Relaxed crystal structures

PdAu2 (C2/m), relaxed in r2SCAN+rVV10:
{"group": "C2/m", "cell": {"a": 8.809, "b": 4.088, "c": 5.66, "beta": 106.04}, "sites": [["Pd", "4i", 0.3329, 0, 0.1672], ["Au", "2a", 0, 0, 0], ["Au", "2c", 0, 0, 0.5], ["Au", "4i", 0.3332, 0, 0.6714]]}
